Relaxed point defects in MoNb2GaC2 (P63/mmc)

Each is one defect in a periodic cell, named by the atoms that it adds and removes. Nearby atoms may have rearranged, and its site needn't be the most stable one. Unless it was free, the lattice is the bulk crystal's, which may come from another functional.

One Ga vacancy (C36Ga17Mo18Nb36), relaxed in r2SCAN:
107
Lattice="-9.2952 0 0 4.6476 -8.0499 0 0 0 18.8291" pbc="T T T"
Mo 0 -5.367 0.111
Mo -4.648 -2.683 0.114
Mo 0 0 0.149
C -3.092 -7.152 1.29
C 0 -7.153 1.294
C 3.092 -7.152 1.29
C -4.648 -4.491 1.308
C -1.547 -4.473 1.294
C 1.547 -4.473 1.294
C -6.213 -1.78 1.308
C -3.082 -1.78 1.308
C 0 -1.796 1.29
Nb -1.568 -6.272 2.499
Nb 1.568 -6.272 2.499
Nb -4.648 -6.232 2.479
Nb -6.211 -3.586 2.498
Nb -3.084 -3.586 2.498
Nb 0 -3.556 2.499
Nb -7.721 -0.909 2.479
Nb -4.648 -0.878 2.498
Nb -1.574 -0.909 2.479
Ga -6.143 -5.43 4.707
Ga -3.153 -5.43 4.707
Ga 0 -5.367 4.707
Ga -4.648 -2.683 4.707
Ga -7.774 -2.605 4.707
Ga -1.522 -2.605 4.707
Ga -6.278 -0.015 4.707
Ga -3.017 -0.015 4.707
Nb -1.568 -6.272 6.915
Nb 1.568 -6.272 6.915
Nb -4.648 -6.232 6.935
Nb -6.211 -3.586 6.917
Nb -3.084 -3.586 6.917
Nb 0 -3.556 6.915
Nb -7.721 -0.909 6.935
Nb -4.648 -0.878 6.917
Nb -1.574 -0.909 6.935
C -3.092 -7.152 8.125
C 0 -7.153 8.121
C 3.092 -7.152 8.125
C -4.648 -4.491 8.107
C -1.547 -4.473 8.121
C 1.547 -4.473 8.121
C -6.213 -1.78 8.107
C -3.082 -1.78 8.107
C 0 -1.796 8.125
Mo 0 -5.367 9.304
Mo -4.648 -2.683 9.3
Mo 0 0 9.266
Mo -3.097 -5.366 9.453
Mo 3.097 -5.366 9.453
Mo -1.549 -2.684 9.453
Mo 1.549 -2.684 9.453
Mo -6.196 0.001 9.453
Mo -3.099 0.001 9.453
C -4.648 -6.267 10.68
C -1.546 -6.259 10.684
C 1.546 -6.259 10.684
C -6.19 -3.574 10.677
C -3.106 -3.574 10.677
C 0 -3.581 10.684
C -7.751 -0.892 10.68
C -4.648 -0.903 10.677
C -1.544 -0.892 10.68
Nb -3.109 -7.161 11.906
Nb 3.109 -7.161 11.906
Nb 0 -7.142 11.91
Nb -4.648 -4.459 11.91
Nb -1.538 -4.479 11.91
Nb 1.538 -4.479 11.91
Nb -6.185 -1.796 11.91
Nb -3.11 -1.796 11.91
Nb 0 -1.777 11.906
Ga -6.196 -5.366 14.122
Ga -3.099 -5.366 14.122
Ga 0 -5.367 14.122
Ga -7.745 -2.683 14.122
Ga -4.648 -2.683 14.122
Ga -1.55 -2.683 14.122
Ga -6.197 -0.001 14.122
Ga -3.098 -0.001 14.122
Ga 0 0 14.122
Nb -3.109 -7.161 16.337
Nb 3.109 -7.161 16.337
Nb 0 -7.142 16.334
Nb -4.648 -4.459 16.333
Nb -1.538 -4.479 16.334
Nb 1.538 -4.479 16.334
Nb -6.185 -1.796 16.333
Nb -3.11 -1.796 16.333
Nb 0 -1.777 16.337
C -4.648 -6.267 17.563
C -1.546 -6.259 17.559
C 1.546 -6.259 17.559
C -6.19 -3.574 17.567
C -3.106 -3.574 17.567
C 0 -3.581 17.559
C -7.751 -0.892 17.563
C -4.648 -0.903 17.567
C -1.544 -0.892 17.563
Mo -3.097 -5.366 18.791
Mo 3.097 -5.366 18.791
Mo -1.549 -2.684 18.791
Mo 1.549 -2.684 18.791
Mo -6.196 0.001 18.791
Mo -3.099 0.001 18.791
